Relaxed surfaces of InNbZn2N4 (I-42m)

Miller indices refer to the conventional cell with roughly a = 4.7 Å, c = 9.3 Å. A slab's termination, or an adsorbate's site, needn't be the most stable one. Unless it was free, the lattice is the bulk crystal's, which may come from another functional.

A (001) slab (3 In, 12 N, 3 Nb and 6 Zn atoms), relaxed in r2SCAN+rVV10:
24
Lattice="4.7882 0 0 0 4.7882 0 0 0 28.487" pbc="T T F"
Zn 0 2.394 7.918
N 3.484 1.262 8.51
N 1.304 3.526 8.51
In 0 0 9.681
Nb 2.394 2.394 9.661
N 1.285 1.278 10.827
N 3.503 3.51 10.827
Zn 2.394 0 11.959
Zn 0 2.394 11.957
N 3.675 1.114 13.092
N 1.113 3.674 13.092
Nb 0 0 14.244
In 2.394 2.394 14.244
N 1.113 1.114 15.395
N 3.675 3.674 15.395
Zn 2.394 0 16.528
Zn 0 2.394 16.53
N 3.503 1.278 17.66
N 1.285 3.51 17.66
In 0 0 18.806
Nb 2.394 2.394 18.826
N 1.304 1.262 19.977
N 3.484 3.526 19.977
Zn 0 2.394 20.569

A (001) slab (3 In, 12 N, 3 Nb and 6 Zn atoms), relaxed in r2SCAN+rVV10 with the first 8 atoms held:
24
Lattice="4.7882 0 0 0 4.7882 0 0 0 27.3538" pbc="T T F"
N 3.675 1.113 11.959
N 1.113 3.675 11.959
Nb 0 0 13.11
In 2.394 2.394 13.11
N 1.113 1.113 14.262
N 3.675 3.675 14.262
Zn 2.394 0 15.395
Zn 0 2.394 15.395
N 3.485 1.303 7.484
N 1.302 3.485 7.484
In 0 0 8.382
Nb 2.394 2.394 8.524
N 1.245 1.245 9.699
N 3.543 3.543 9.699
Zn 2.394 0 10.772
Zn 0 2.394 10.772
N 3.51 1.278 16.583
N 1.292 3.496 16.551
Nb 2.389 2.399 17.705
In 0.029 4.76 17.686
N 1.325 1.244 18.902
N 3.544 3.464 18.902
Zn 2.803 0.276 19.907
Zn 4.512 1.984 19.906

A (112) slab (4 In, 16 N, 4 Nb and 8 Zn atoms), relaxed in r2SCAN+rVV10 with the first 12 atoms held:
32
Lattice="5.6868 0 0 0 6.7715 0 0 0 25.5766" pbc="T T F"
In 1.655 0 10.796
Zn 4.499 1.693 10.796
Nb 1.655 3.386 10.796
Zn 4.499 5.079 10.796
N 1.643 3.386 12.746
N 4.401 1.574 12.831
N 4.401 5.197 12.831
N 1.502 0 12.936
Nb 5.326 0 13.516
Zn 2.483 1.693 13.516
In 5.326 3.386 13.516
Zn 2.483 5.079 13.516
N 2.775 1.574 7.422
N 2.775 5.197 7.422
N 5.554 0 7.53
Nb 3.74 0 8.012
Zn 1.002 1.391 8.144
In 3.424 3.386 8.057
Zn 1.002 5.381 8.144
N 3.661 0 10.031
N 0.717 1.828 10.087
N 0.717 4.944 10.087
N 3.513 3.386 10.222
N 5.338 0 15.512
N 2.399 1.725 15.549
N 2.399 5.046 15.549
N 5.305 3.386 15.655
Zn 0.532 1.731 15.971
Zn 0.532 5.04 15.971
In 3.309 0 16.18
Nb 3.346 3.386 16.289
N 3.355 3.386 18.008

A (100) slab (10 In, 40 N, 10 Nb and 20 Zn atoms), relaxed in r2SCAN+rVV10:
80
Lattice="9.5764 0 0 4.7882 9.138 0 0 0 26.5829" pbc="T T F"
N 0.403 0.443 7.531
N 13.85 8.735 7.529
N 6.111 1.258 7.601
N 8.147 7.909 7.596
In 2.706 4.146 8.222
In 7.467 4.154 8.28
Nb 7.173 0.108 8.422
Nb 7.095 9.068 8.42
Zn 4.82 2.197 8.641
Zn 9.466 2.264 8.571
Zn 4.707 6.997 8.745
Zn 9.348 7.016 8.764
N 10.871 7.964 9.537
N 3.42 1.158 9.566
N 10.659 3.403 9.63
N 3.631 5.695 9.637
N 8.199 1.196 9.702
N 5.872 3.502 9.746
N 6.082 7.981 9.72
N 8.42 5.613 9.788
In 4.772 0.015 10.834
Zn 2.361 2.296 10.85
Zn 11.945 6.834 10.814
In 9.546 0.05 10.944
Zn 7.124 2.359 10.939
Nb 9.606 4.542 10.853
Nb 4.768 4.617 10.852
Zn 7.189 6.794 10.911
N 3.638 3.449 11.943
N 8.478 3.429 12.007
N 5.872 5.725 12.012
N 10.697 5.721 11.96
N 13.041 7.973 12.149
N 1.279 1.193 12.178
N 6.032 1.153 12.156
N 8.295 8.005 12.154
Zn 4.747 2.314 13.229
Zn 9.578 6.852 13.244
Nb 2.38 0.011 13.27
Nb 7.168 0.006 13.264
Zn 9.582 2.318 13.313
In 7.188 4.584 13.268
In 11.948 4.574 13.268
Zn 4.75 6.856 13.284
N 8.309 1.14 14.381
N 3.46 1.207 14.369
N 6.046 7.991 14.377
N 10.852 7.983 14.371
N 5.881 3.422 14.508
N 8.488 5.715 14.544
N 10.688 3.454 14.604
N 3.628 5.727 14.565
In 4.769 0.048 15.587
Zn 7.202 2.339 15.593
Nb 4.748 4.541 15.645
Zn 7.137 6.774 15.626
Zn 2.388 2.336 15.731
Nb 9.587 4.615 15.723
Zn 11.954 6.872 15.68
In 4.793 9.128 15.698
N 5.882 5.625 16.746
N 6.11 1.189 16.838
N 8.431 3.509 16.792
N 8.222 7.978 16.8
N 3.669 3.449 16.889
N 10.693 5.743 16.919
N 1.333 1.174 16.992
N 13.032 7.984 16.975
Zn 9.407 2.107 17.775
Zn 9.592 7.023 17.802
Zn 4.832 2.272 17.944
Zn 4.892 6.949 17.876
Nb 7.134 0.09 18.116
Nb 7.22 9.052 18.115
In 6.843 4.151 18.255
In 2.747 5 18.321
N 8.174 1.261 18.945
N 6.155 7.906 18.934
N 4.308 0.483 19.01
N 10.009 8.765 18.993

A (102) slab (7 In, 28 N, 7 Nb and 14 Zn atoms), relaxed in r2SCAN+rVV10:
56
Lattice="4.7882 0 0 0 13.2367 0 0 0 24.8254" pbc="T T F"
N 3.46 1.758 7.261
Nb 0.107 6.619 7.385
N 3.837 5.1 7.496
In 4.564 0.086 7.594
N 3.752 8.043 7.582
N 3.579 11.439 7.611
Zn 4.535 3.234 7.69
Zn 4.555 9.802 7.815
Zn 2.405 1.596 8.96
N 1.15 6.614 9.02
In 2.408 4.89 9.103
Zn 2.405 8.18 9.106
N 1.292 9.851 9.065
Nb 2.378 11.492 9.095
N 1.297 13.116 9.105
N 1.136 3.181 9.156
N 3.693 1.573 10.685
Zn 0.021 6.469 10.734
N 3.507 11.504 10.718
Zn 0.015 13.095 10.739
Nb 0.026 3.155 10.775
N 3.7 4.763 10.815
N 3.538 8.057 10.812
In 0.013 9.804 10.828
N 1.315 6.439 12.315
In 2.425 1.422 12.413
N 1.129 3.139 12.384
Zn 2.417 4.715 12.406
Nb 2.423 8.041 12.413
Zn 2.417 11.366 12.419
N 1.129 12.942 12.442
N 1.315 9.642 12.511
In 0.013 6.277 13.997
N 3.538 8.024 14.013
N 3.7 11.318 14.01
N 3.693 1.272 14.141
Zn 0.015 2.986 14.086
N 3.507 4.577 14.107
Zn 0.021 9.612 14.092
Nb 0.026 12.926 14.05
N 1.297 2.966 15.72
Nb 2.378 4.589 15.731
Zn 2.405 7.901 15.719
In 2.408 11.191 15.723
N 1.136 12.9 15.67
N 1.292 6.23 15.76
N 1.15 9.468 15.805
Zn 2.405 1.249 15.866
Zn 4.555 6.279 17.011
Zn 4.535 12.847 17.135
In 4.564 2.758 17.231
N 3.579 4.642 17.215
N 3.752 8.038 17.243
N 3.837 10.981 17.329
Nb 0.107 9.462 17.441
N 3.46 1.086 17.564
